Relaxed surfaces of SnNb2B3 (Immm)

Miller indices refer to the conventional cell with roughly a = 3.3 Å, b = 3.1 Å, c = 61.4 Å. A slab's termination, or an adsorbate's site, needn't be the most stable one. Unless it was free, the lattice is the bulk crystal's, which may come from another functional.

A (001) slab (12 B, 8 Nb and 4 Sn atoms), relaxed in RPBE:
24
Lattice="3.1364 0 0 0 3.3032 0 0 0 42.8557" pbc="T T F"
Sn 0 0 7.434
Sn 0 0 10.408
Nb 1.568 1.652 12.498
B 0 0 13.326
B 1.568 0 14.212
Nb 0 1.652 15.154
B 1.568 0 16.058
B 0 0 16.961
Nb 1.568 1.652 17.861
B 0 0 18.785
B 1.568 0 19.761
Nb 0 1.652 20.49
Nb 1.568 0 22.365
B 0 1.652 23.095
B 1.568 1.652 24.071
Nb 0 0 24.995
B 1.568 1.652 25.895
B 0 1.652 26.798
Nb 1.568 0 27.702
B 0 1.652 28.644
B 1.568 1.652 29.529
Nb 0 0 30.358
Sn 1.568 1.652 32.448
Sn 1.568 1.652 35.421

A (001) slab with H added as an adsorbate (48 B, 1 H, 32 Nb and 16 Sn atoms), relaxed in RPBE with the first 48 atoms held:
97
Lattice="0 6.6064 0 -6.2728 -3.3032 0 0 0 42.8557" pbc="T T F"
Sn -3.136 0 6.184
Sn 0 0 6.184
Sn -3.136 3.303 6.184
Sn 0 3.303 6.184
Sn -3.136 0 9.158
Sn 0 0 9.158
Sn -3.136 3.303 9.158
Sn 0 3.303 9.158
Nb -4.705 -1.652 11.248
Nb -4.705 1.652 11.248
Nb -1.568 1.652 11.248
Nb -1.568 4.955 11.248
B -3.136 0 12.076
B 0 0 12.076
B -3.136 3.303 12.076
B 0 3.303 12.076
B -4.705 0 12.962
B -1.568 0 12.962
B -4.705 3.303 12.962
B -1.568 3.303 12.962
Nb -3.136 -1.652 13.904
Nb -3.136 1.652 13.904
Nb 0 1.652 13.904
Nb 0 4.955 13.904
B -4.705 0 14.808
B -1.568 0 14.808
B -4.705 3.303 14.808
B -1.568 3.303 14.808
B -3.136 0 15.711
B 0 0 15.711
B -3.136 3.303 15.711
B 0 3.303 15.711
Nb -4.705 -1.652 16.611
Nb -4.705 1.652 16.611
Nb -1.568 1.652 16.611
Nb -1.568 4.955 16.611
B -3.136 0 17.535
B 0 0 17.535
B -3.136 3.303 17.535
B 0 3.303 17.535
B -4.705 0 18.511
B -1.568 0 18.511
B -4.705 3.303 18.511
B -1.568 3.303 18.511
Nb -3.136 -1.652 19.24
Nb -3.136 1.652 19.24
Nb 0 1.652 19.24
Nb 0 4.955 19.24
Nb -4.705 0 21.118
Nb -1.568 0 21.118
Nb -4.705 3.303 21.118
Nb -1.568 3.303 21.118
B -3.136 -1.652 21.848
B -3.136 1.652 21.848
B 0 1.652 21.848
B 0 4.955 21.848
B -4.705 -1.652 22.822
B -4.705 1.652 22.822
B -1.568 1.652 22.822
B -1.568 4.955 22.822
Nb -3.136 0 23.748
Nb -0.001 0 23.748
Nb -3.135 3.303 23.748
Nb -0.001 3.303 23.748
B -4.705 -1.652 24.646
B -4.705 1.652 24.646
B -1.568 1.652 24.645
B -1.568 4.955 24.645
B -3.136 -1.652 25.552
B -3.136 1.652 25.552
B 0 1.652 25.552
B 0 4.955 25.552
Nb -4.705 0 26.456
Nb -1.568 0 26.454
Nb -4.704 3.303 26.456
Nb -1.568 3.303 26.455
B -3.136 1.652 27.395
B 0 1.652 27.395
B -3.136 4.954 27.395
B 0 4.954 27.395
B -4.705 -1.652 28.283
B -4.705 1.652 28.283
B -1.568 1.652 28.283
B -1.568 4.955 28.283
Nb -6.272 0 29.113
Nb -3.138 0 29.105
Nb -6.271 3.303 29.105
Nb -3.137 3.303 29.113
Sn -4.705 -1.652 31.202
Sn -1.568 1.636 31.185
Sn -4.705 1.652 31.202
Sn -1.568 4.97 31.185
Sn -4.705 -1.652 34.17
Sn -4.705 1.652 34.17
Sn -1.568 1.827 34.152
Sn -1.568 4.78 34.152
H -1.568 0 34.74

A (001) slab with H added as an adsorbate (48 B, 1 H, 32 Nb and 16 Sn atoms), relaxed in RPBE with the first 48 atoms held:
97
Lattice="0 6.6064 0 -6.2728 -3.3032 0 0 0 42.8557" pbc="T T F"
Sn -3.136 0 6.184
Sn 0 0 6.184
Sn -3.136 3.303 6.184
Sn 0 3.303 6.184
Sn -3.136 0 9.158
Sn 0 0 9.158
Sn -3.136 3.303 9.158
Sn 0 3.303 9.158
Nb -4.705 -1.652 11.248
Nb -4.705 1.652 11.248
Nb -1.568 1.652 11.248
Nb -1.568 4.955 11.248
B -3.136 0 12.076
B 0 0 12.076
B -3.136 3.303 12.076
B 0 3.303 12.076
B -4.705 0 12.962
B -1.568 0 12.962
B -4.705 3.303 12.962
B -1.568 3.303 12.962
Nb -3.136 -1.652 13.904
Nb -3.136 1.652 13.904
Nb 0 1.652 13.904
Nb 0 4.955 13.904
B -4.705 0 14.808
B -1.568 0 14.808
B -4.705 3.303 14.808
B -1.568 3.303 14.808
B -3.136 0 15.711
B 0 0 15.711
B -3.136 3.303 15.711
B 0 3.303 15.711
Nb -4.705 -1.652 16.611
Nb -4.705 1.652 16.611
Nb -1.568 1.652 16.611
Nb -1.568 4.955 16.611
B -3.136 0 17.535
B 0 0 17.535
B -3.136 3.303 17.535
B 0 3.303 17.535
B -4.705 0 18.511
B -1.568 0 18.511
B -4.705 3.303 18.511
B -1.568 3.303 18.511
Nb -3.136 -1.652 19.24
Nb -3.136 1.652 19.24
Nb 0 1.652 19.24
Nb 0 4.955 19.24
Nb -4.704 0 21.118
Nb -1.568 0 21.118
Nb -4.705 3.303 21.118
Nb -1.568 3.303 21.118
B -3.136 -1.652 21.847
B -3.136 1.652 21.847
B 0 1.652 21.845
B 0 4.955 21.845
B -4.705 -1.652 22.822
B -4.705 1.652 22.822
B -1.568 1.652 22.822
B -1.568 4.955 22.822
Nb -3.135 0 23.748
Nb 0 0 23.744
Nb -3.137 3.303 23.748
Nb 0 3.303 23.747
B -4.706 -1.653 24.645
B -4.706 1.653 24.645
B -1.567 1.65 24.645
B -1.567 4.956 24.645
B -3.136 -1.652 25.552
B -3.136 1.652 25.552
B 0 1.653 25.552
B 0 4.953 25.552
Nb -4.706 0 26.454
Nb -1.569 0 26.457
Nb -4.704 3.303 26.457
Nb -1.567 3.303 26.454
B -3.136 -1.652 27.388
B 0 1.648 27.4
B -3.136 1.652 27.388
B 0 4.959 27.4
B -4.706 -1.643 28.278
B -4.706 1.643 28.278
B -1.567 1.66 28.278
B -1.567 4.946 28.278
Nb -3.118 0 29.094
Nb -3.155 3.303 29.094
Nb 0 3.303 29.121
Nb 0 0 29.157
H 0 0 31.04
Sn -4.661 -1.596 31.178
Sn -4.661 1.596 31.178
Sn -1.611 1.707 31.178
Sn -1.611 4.899 31.178
Sn -4.706 -1.675 34.145
Sn -1.567 1.629 34.145
Sn -4.706 1.675 34.145
Sn -1.567 4.978 34.145
